Relaxed structures: amorphous Hf55Si25Al20 oxynitride with 28% N

A learned potential made each cell by melting and quenching, and DFT then relaxed it at 0 K.

A cell of the glass, with its volume free (Al7Hf20N17O43Si9), relaxed in r2SCAN+rVV10:
96
Lattice="10.4339 0 0 0 10.4339 0 0 0 10.4339" pbc="T T T"
Hf 6.139 0.108 0.035
N 8.968 4.739 0.034
O 3.454 3.389 0.113
N 3.153 6.588 0.266
O 0.499 7.594 0.367
Hf 0.151 1.456 0.828
O 7.726 9.507 0.796
O 8.451 1.716 0.887
Hf 4.83 4.799 0.876
N 6.034 6.402 0.93
O 5.183 8.848 0.863
O 4.549 0.865 1.012
O 8.517 7.176 1.068
O 1.232 4.679 1.244
O 2.14 1.335 1.257
Hf 7.711 3.49 1.3
O 9.9 10.161 1.691
Hf 10.031 5.98 1.772
Si 3.008 6.68 1.999
Hf 6.789 7.869 2.086
O 5.932 3.724 2.224
Al 8.286 0.259 2.284
O 6.455 0.419 2.369
O 1.45 6.847 2.515
O 3.756 7.961 2.641
Hf 4.382 9.944 2.597
N 3.672 5.259 2.662
Al 2.097 4.179 2.769
N 8.908 4.317 2.773
N 0.571 2.368 2.885
Si 2.096 1.552 2.956
O 3.137 2.811 3.287
O 8.411 1.711 3.525
N 2.634 0.13 3.621
N 6.449 6.564 3.613
Si 9.561 2.904 3.674
N 9.41 6.833 3.723
O 8.171 9.546 3.758
Al 7.967 5.584 3.929
Hf 5.048 3.827 4.071
N 5.482 9.232 4.107
O 1.337 4.839 4.222
O 5.495 1.985 4.527
Hf 1.045 6.967 4.521
Hf 4.807 7.379 4.524
Hf 6.728 0.488 4.661
Al 9.121 8.434 4.694
O 7.061 4.404 4.998
O 0.422 8.915 4.979
Al 2.141 9.552 5.034
O 2.787 7.864 5.058
N 9.739 3.451 5.279
Si 0.601 4.448 5.682
N 4.223 4.884 5.686
N 0.304 6.053 6.152
O 7.886 1.494 6.299
O 8.45 8.112 6.343
O 5.603 7.362 6.377
O 5.983 10.173 6.523
O 1.709 3.749 6.636
Hf 8.123 3.685 6.572
O 2.656 10.126 6.622
O 3.824 2.33 6.743
Si 3.328 3.866 6.744
Hf 5.442 5.533 7.308
O 10.174 0.737 7.394
O 6.151 3.561 7.372
Hf 4.384 0.64 7.539
O 7.552 5.711 7.59
Hf 9.608 6.732 7.615
Hf 6.764 8.568 7.57
Si 8.615 1.026 7.713
O 9.658 4.513 7.83
Hf 1.269 10.1 8.139
O 3.607 4.642 8.198
O 0.119 8.419 8.335
N 8.241 2.539 8.596
O 7.937 10.233 8.572
Si 6.466 2.889 8.841
O 1.135 6.066 8.906
O 5.502 6.888 8.858
O 5.246 9.383 8.89
O 2.837 0.801 8.977
O 8.163 7.752 9.021
N 5.506 1.564 9.091
Si 9.487 3.645 9.222
O 2.663 8.489 9.162
N 0.493 2.891 9.671
Hf 1.893 4.342 9.714
Si 1.776 7.275 9.812
Al 4.402 7.985 9.831
O 0.338 0.012 9.886
Hf 7.361 6.073 9.919
N 6.376 4.1 10.013
Hf 9.461 8.939 10.298
Al 3.422 1.627 10.41

A cell of the glass, with its volume free (Al8Hf21N18O47Si10), relaxed in r2SCAN+rVV10:
104
Lattice="10.7674 0 0 0 10.7674 0 0 0 10.7674" pbc="T T T"
O 9.103 6.281 0.01
N 7.167 0.493 0.125
Hf 9.275 1.121 0.431
O 0.969 6.349 0.35
Hf 1.765 8.131 0.431
Hf 2.052 2.027 0.671
Al 7.211 9.526 0.651
N 8.885 3.167 0.805
Hf 10.55 4.65 0.836
N 1.994 4.197 0.911
O 6.912 4.813 1.179
Hf 7.633 6.685 1.394
O 0.313 8.934 1.375
Hf 4.177 10.278 1.443
O 5.155 6.789 1.592
O 8.551 8.711 1.588
Hf 3.78 4.486 1.802
O 0.498 2.667 1.924
O 6 9.432 1.934
O 2.416 0.377 1.979
O 3.116 8.436 1.976
N 9.446 0.338 2.248
Si 9.869 9.488 2.283
O 3.387 2.683 2.507
O 9.386 5.56 2.467
Si 4.088 7.327 2.728
Hf 8.079 3.842 2.907
O 4.763 0.669 3.077
N 3.233 5.982 3.162
O 7.221 1.954 3.326
Al 2.981 1.146 3.527
N 7.45 7.305 3.506
Al 6.53 8.89 3.51
Si 0.428 2.891 3.555
O 6.318 4.765 3.726
Al 8.917 1.163 3.779
N 10.115 8.951 3.849
N 9.558 2.87 3.874
O 4.846 8.232 3.922
Si 6.042 1.048 3.996
O 1.104 4.261 4.065
O 1.352 1.675 4.209
Hf 9.671 6.933 4.157
O 6.874 10.441 4.276
Si 6.949 6.026 4.513
O 8.422 5.31 4.942
Hf 2.435 5.436 4.947
O 0.669 6.667 5.07
N 3.076 10.634 5.055
O 5.423 1.867 5.247
O 3.86 4.071 5.278
N 9.538 0.49 5.431
Si 9.919 9.523 5.465
Hf 4.094 9.013 5.739
O 3.272 7.139 5.911
Hf 1.421 0.537 6.017
O 6.551 6.588 5.985
N 9.133 8.037 5.98
Si 4.922 3.174 6.087
O 6.023 9.273 6.436
N 0.532 9.492 6.57
O 6.206 4.013 6.674
Si 9.1 1.515 6.815
O 1.552 2.728 6.799
Al 7.431 8.007 6.817
O 9.247 3.195 6.895
Hf 0.306 7.345 6.993
Hf 7.957 5.023 7.082
O 7.565 1.203 7.155
O 9.928 5.634 7.193
N 4.224 2.81 7.602
N 1.809 5.668 7.643
Al 6.789 10.495 7.568
Hf 0.3 4.1 7.693
Al 3.342 6.891 7.733
O 3.68 8.722 7.742
O 10.207 1.108 7.929
N 2.311 0.611 7.951
Si 2.673 2.27 7.962
O 7.889 6.793 8.076
O 7.882 9.255 8.087
O 4.93 6.208 8.288
O 5.556 0.293 8.697
Hf 5.28 4.181 8.767
O 10.758 8.117 8.87
Hf 0.259 10.308 8.916
O 7.344 4.479 8.993
Hf 3.632 10.258 9.061
O 2.31 2.994 9.381
Hf 8.769 7.904 9.506
O 0.1 4.303 9.631
O 2.933 7.108 9.641
Hf 2.229 5.152 9.887
O 1.901 9.704 9.974
O 6.072 2.738 10.096
O 9.417 9.981 10.088
Si 5.794 1.126 10.181
Hf 4.999 7.045 10.251
O 0.458 1.123 10.47
N 4.315 4.939 10.494
Al 7.479 3.795 10.62
N 6.921 7.871 10.551
O 4.366 8.978 10.564
N 4.136 0.925 10.705

A cell of the glass, with its volume free (Al8Hf21N18O45Si9), relaxed in r2SCAN+rVV10:
101
Lattice="10.5454 0 0 0 10.5454 0 0 0 10.5454" pbc="T T T"
Hf 1.327 6.167 0.19
N 2.483 4.191 0.377
N 5.044 4.814 0.527
O 8.394 9.072 0.849
O 1.185 10.051 0.824
O 6.094 0.316 0.909
O 7.661 4.823 0.943
N 3.616 1.937 1.338
Si 3.642 5.106 1.341
O 3.135 6.662 1.366
O 0.462 7.721 1.351
Hf 9.549 3.592 1.463
O 0.002 5.335 1.511
O 5.992 8.227 1.504
Si 2.293 3.045 1.663
O 8.335 1.774 1.829
O 3.62 9.683 1.792
Al 4.739 0.555 1.984
N 0.719 2.53 2.082
Al 7.591 8.407 2.285
Al 7.15 5.218 2.637
Al 10.079 6.746 2.599
O 8.284 6.799 2.568
Hf 1.467 9.264 2.649
Hf 4.458 7.829 2.792
O 6.413 3.368 2.903
N 3.026 4.268 2.87
O 8.649 4.191 3.131
N 5.733 6.227 3.467
Hf 7.419 1.586 3.574
Si 0.54 1.807 3.64
Hf 4.613 3.026 3.626
O 2.494 7.809 3.622
N 10.222 8.597 3.578
N 5.317 0.995 3.674
N 7.508 9.652 3.683
N 1.689 0.506 3.858
N 9.647 0.89 4.125
N 0.125 5.818 4.147
Si 9.127 9.765 4.199
N 4.627 8.928 4.559
Hf 1.914 4.979 4.667
N 0.61 3.128 4.818
Hf 3.582 0.247 4.923
Hf 9.301 4.388 4.966
Si 5.303 5.747 5.025
Al 6.295 9.562 5.149
O 3.592 2.244 5.193
O 7.741 2.946 5.245
O 5.148 4.163 5.154
O 3.665 6.175 5.271
O 8.293 6.071 5.472
Hf 9.937 7.336 5.452
Al 3.021 7.916 5.468
Hf 0.611 0.055 5.784
O 2.131 9.415 5.804
O 7.15 0.619 5.892
N 9.291 9.284 5.868
O 1.384 6.951 6.112
Si 7.112 2.156 6.532
O 5.802 6.113 6.568
O 1.803 1.47 6.722
Al 0.968 3.077 6.731
O 4.288 0.101 6.847
N 2.34 4.366 6.775
O 10.181 4.392 6.89
O 5.671 2.455 7.042
N 6.405 8.869 6.961
O 3.823 7.915 7.146
Hf 3.741 2.44 7.283
O 10.006 0.517 7.392
O 9.473 6.84 7.438
Hf 3.837 5.698 7.568
Si 4.725 9.218 7.635
Hf 8.161 10.113 7.569
Hf 7.334 7.001 7.678
O 8.167 2.278 7.751
Hf 0.753 6.115 7.883
O 0.366 2.603 8.497
O 4.34 4.062 8.535
Hf 9.118 3.93 8.598
Si 0.182 1.019 8.761
O 7.363 4.96 8.925
O 8.384 8.594 8.862
O 1.422 0.018 8.996
O 2.521 6.202 8.952
O 6.929 0.157 9.061
O 3.528 1.765 9.229
O 6.137 7.202 9.222
N 4.457 9.465 9.331
O 0.562 7.618 9.379
O 10.541 5.072 9.473
O 9.563 0.483 9.817
O 6.219 2.871 10.129
Hf 6.36 8.966 10.137
Hf 3.015 0.069 10.244
O 8.95 2.92 10.247
Al 4.173 3.205 10.191
Si 6.533 4.512 10.356
Hf 10.155 9.049 10.397
Hf 7.549 1.39 10.499

A cell of the glass, with its volume free (Al7Hf21N17O45Si9), relaxed in r2SCAN+rVV10:
99
Lattice="10.4998 0 0 0 10.4998 0 0 0 10.4998" pbc="T T T"
O 5.951 8.384 0.219
N 8.311 3.587 0.455
O 4.67 0.232 0.726
O 0.488 0.674 0.8
N 1.368 8.751 0.806
O 2.645 2.066 1.033
O 8.533 1.217 1.133
Hf 9.254 5.254 1.206
O 7.162 6.42 1.193
O 0.253 3.724 1.304
O 4.266 6.862 1.293
Si 8.331 10.115 1.317
Al 5.558 5.336 1.353
Si 0.693 9.91 1.912
Hf 2.151 3.617 2.122
O 6.883 9.856 2.059
O 6.262 3.853 2.238
Hf 6.09 7.887 2.327
O 3.997 4.572 2.388
O 9.903 6.917 2.443
N 9.546 9.56 2.397
Hf 8.051 2.729 2.507
O 1.793 5.727 2.556
Hf 5.238 0.435 2.73
O 8.738 4.619 3.124
O 4.398 8.823 3.111
O 4.313 2.186 3.158
Hf 3.489 6.634 3.239
Si 5.054 3.664 3.332
Si 9.185 8.157 3.261
N 1.527 10.478 3.286
O 6.76 1.526 3.362
N 5.562 6.241 3.406
O 7.652 7.975 3.639
Al 0.676 6.594 3.704
O 9.517 2.362 3.893
O 1.96 7.806 3.924
N 2.044 3.083 4.169
Hf 0.707 1.478 4.498
O 4.683 0.14 4.721
O 9.946 7.888 4.684
Hf 2.759 9.515 4.721
O 0.476 5.246 4.783
N 5.029 3.875 4.997
Hf 9.232 4.265 5.21
Hf 3.804 2.108 5.3
O 7.296 4.846 5.431
Hf 5.687 6.117 5.381
O 3.669 6.512 5.373
Al 1.655 4.199 5.712
N 2.312 0.743 5.772
O 6.548 7.951 6.08
O 8.172 2.565 6.175
O 0.319 3.124 6.319
Hf 8.648 7.679 6.272
N 10.246 0.601 6.387
O 1.349 8.704 6.383
Hf 5.679 9.873 6.412
O 3.956 8.881 6.527
Hf 6.367 3.483 6.692
N 5.325 1.59 6.761
N 9.228 5.917 6.754
O 7.675 10.489 6.799
O 2.77 3.178 6.934
Si 8.762 1.273 6.971
O 1.872 5.473 7.029
Hf 2.703 7.322 7.149
Si 0.294 9.673 7.259
O 5.323 5.153 7.36
Hf 1.495 1.559 7.453
N 9.411 8.822 7.835
O 7.618 4.217 8.264
Si 5.081 1.318 8.414
Al 8.973 5.386 8.478
O 3.495 1.162 8.714
N 8.63 1.501 8.729
O 4.01 6.82 8.718
O 6.759 6.907 8.72
N 5.884 10.248 8.717
Al 7.925 10.173 8.727
N 1.064 10.296 8.654
Hf 1.691 4.408 8.764
Si 5.438 5.95 8.791
O 1.45 7.345 8.858
O 10.258 4.272 9.08
O 5.813 2.499 9.21
O 1.352 2.432 9.34
Al 7.456 2.967 9.473
Hf 10.348 8.343 9.72
O 3.549 9.111 9.791
N 9.222 6.59 9.975
O 5.407 5.055 10.123
Si 5.079 9.581 10.095
Al 7.529 7.474 10.208
Hf 2.398 0.452 10.296
N 8.398 9.278 10.327
Hf 10.044 2.339 10.402
O 2.333 5.235 10.392
Hf 2.746 7.28 10.481

A cell of the glass, with its volume free (Al8Hf21N18O47Si10), relaxed in r2SCAN+rVV10:
104
Lattice="10.9056 0 0 0 10.9056 0 0 0 10.9056" pbc="T T T"
O 1.217 0.149 0.117
O 4.907 7.085 0.137
O 0.036 7.688 0.139
N 0.478 3.449 0.345
O 9.818 1.018 0.406
O 3.519 1.351 0.396
O 7.039 0.736 0.626
N 3.567 4.235 0.675
Hf 8.562 10.311 0.78
O 4.941 10.025 0.941
O 2.507 6.792 1.242
Hf 2.753 10.179 1.245
Hf 0.591 1.685 1.405
Hf 1.52 4.841 1.495
Si 6.003 0.165 1.695
Si 10.785 7.969 1.766
Hf 4.77 5.617 1.905
N 9.291 8.764 2.074
Hf 3.623 2.496 2.235
N 1.089 9.099 2.288
O 2.283 0.772 2.484
N 1.696 3.193 2.614
O 5.389 3.862 2.735
N 0.325 6.483 2.674
O 7.097 10.197 2.711
N 5.219 1.021 2.91
O 5.533 7.194 2.859
O 3.488 9.379 3.017
N 3.215 5.58 3.25
O 10.796 1.087 3.256
Hf 2.257 7.457 3.296
O 7.763 2.395 3.51
Al 0.594 10.365 3.606
Hf 8.471 8.864 3.937
N 10.016 3.966 4.023
Hf 5.877 2.521 4.241
Al 5.963 10.46 4.206
O 3.73 2.778 4.34
Hf 0.709 2.711 4.358
Si 5.349 7.56 4.44
Si 8.604 3.294 4.524
Hf 10.746 5.808 4.641
Si 3.31 9.621 4.643
O 9.09 7.122 4.701
O 10.096 9.908 4.682
N 6.492 8.734 4.838
N 3.721 7.964 4.94
O 7.369 4.327 5.017
Hf 3.425 4.666 5.044
O 1.758 10.038 4.956
O 5.412 6.016 5.119
O 1.409 4.5 5.155
O 1.267 7.313 5.238
O 4.476 10.555 5.22
O 6.754 0.761 5.265
O 1.101 1.718 6.011
O 8.941 2.47 5.973
Si 6.305 5.01 6.062
N 5.219 3.773 6.341
Al 2.686 7.593 6.494
Hf 8.2 0.487 6.629
O 9.721 5.286 6.607
O 3.129 5.918 6.662
N 8.601 9.308 6.747
Hf 10.75 9.616 6.696
Hf 8.677 7.123 6.766
O 4.328 1.385 6.98
O 3.268 9.267 7.114
O 6.961 5.968 7.179
Al 9.371 3.648 7.343
O 2.755 3.525 7.351
O 10.605 7.727 7.396
Hf 4.923 10.464 7.357
O 10.047 0.469 7.497
Si 4.349 2.891 7.48
Al 1.332 2.41 7.552
O 6.872 0.126 8.005
O 7.816 3.688 8.132
Al 2.517 5.182 8.101
N 10.71 2.962 8.447
O 2.275 7.539 8.436
O 0.941 9.976 8.471
N 8.389 7.242 8.844
O 5.579 8.938 8.844
Al 2.563 9.373 8.771
Hf 7.654 9.156 8.872
O 1.926 1.613 9.024
O 3.972 5.337 9.141
O 3.798 10.861 9.057
N 4.465 2.737 9.203
Hf 7.609 5.242 9.27
Hf 10.496 6.86 9.331
N 1.208 5.358 9.376
Hf 10.799 0.594 9.476
Si 3.43 1.431 9.684
O 9.272 10.065 9.749
Si 0.019 4.095 9.768
N 9.532 5.096 9.869
Si 4.559 4.156 10.184
Hf 3.023 6.876 10.278
O 3.039 8.911 10.445
O 6.088 4.636 10.521
Al 5.42 8.743 10.673
O 7.183 9.003 10.862

A cell of the glass, with its volume free (Al7Hf20N17O43Si9), relaxed in r2SCAN+rVV10:
96
Lattice="10.6593 0 0 0 10.6593 0 0 0 10.6593" pbc="T T T"
O 4.213 7.796 0.005
O 9.42 9.784 0.033
O 6.715 1.864 0.243
O 9.135 3.707 0.181
Hf 8.738 1.749 0.346
Hf 5.619 3.58 0.766
O 9.068 6.37 0.813
O 4.041 5.023 0.856
Al 5.422 8.776 0.896
Al 0.209 10.041 1.138
Si 1.431 2.318 1.173
N 0.009 1.218 1.258
O 6.838 5.143 1.334
O 2.767 1.406 1.54
N 1.867 9.515 1.493
Hf 8.411 8.37 1.554
O 4.571 10.097 1.791
O 1.64 6.402 1.876
Si 3.015 10.537 2.078
Hf 8.617 4.768 2.157
O 10.28 8.654 2.242
O 5.493 7.626 2.32
O 8.559 2.579 2.431
O 7.071 9.635 2.359
N 1.023 3.307 2.504
Hf 3.75 6.409 2.462
Al 1.431 8.088 2.607
O 5.638 3.074 2.816
Al 1.073 5.043 2.865
O 8.114 7.024 3.125
Hf 10.431 1.954 3.343
O 3.116 8.023 3.315
O 10.059 5.399 3.519
Al 6.395 6.928 3.732
Hf 5.491 9.628 3.739
O 3.23 10.623 3.791
Si 5.768 4.242 4.028
N 7.5 4.417 3.985
N 4.993 5.701 4.01
Hf 7.251 2.079 4.127
O 2.312 5.344 4.095
O 8.798 0.792 4.248
Al 9.563 7.339 4.311
O 0.764 7.504 4.318
N 0.602 0.305 4.394
N 5.898 0.673 4.785
O 9.205 8.966 4.786
Si 2.157 0.273 5.019
N 6.212 8.216 5.027
Si 9.785 10.385 5.045
O 10.275 2.994 5.097
Si 1.687 6.415 5.194
Hf 9.063 4.631 5.38
N 5.282 3.463 5.481
O 2.744 1.712 5.649
N 8.826 6.612 5.872
O 7.858 2.771 5.958
O 0.568 5.616 6.076
O 2.952 6.804 6.09
Hf 4.834 1.648 6.154
O 2.251 9.906 6.28
Hf 4.255 5.291 6.352
O 9.675 0.118 6.654
Hf 7.138 7.473 6.7
N 6.162 5.675 6.887
Hf 9.683 2.178 6.965
Al 2.419 2.317 7.396
O 3.411 3.786 7.549
Hf 6.92 3.922 7.593
N 9.053 4.202 7.606
Hf 10.144 6.392 7.656
O 6.08 1.982 7.802
N 0.736 2.632 7.758
O 10.482 8.275 7.928
Si 2.491 10.134 7.91
N 3.551 0.848 8.005
O 7.755 9.337 8.178
O 5.586 8.028 8.359
O 8.288 6.705 8.505
O 3.087 8.747 8.468
O 3.798 6.112 8.616
Hf 9.842 9.959 8.607
O 1.107 10.468 8.707
O 9.192 1.485 9.045
O 0.753 5.492 8.979
Si 4.077 7.637 9.062
Hf 10.634 3.746 9.307
Si 6.654 8.916 9.274
Hf 5.119 1.256 9.371
O 6.562 4.386 9.541
Hf 3.104 4.443 9.76
O 5.732 10.047 10.02
N 4.283 2.859 10.096
Hf 7.577 6.051 10.204
N 1.565 3.29 10.476
N 7.001 8.001 10.657
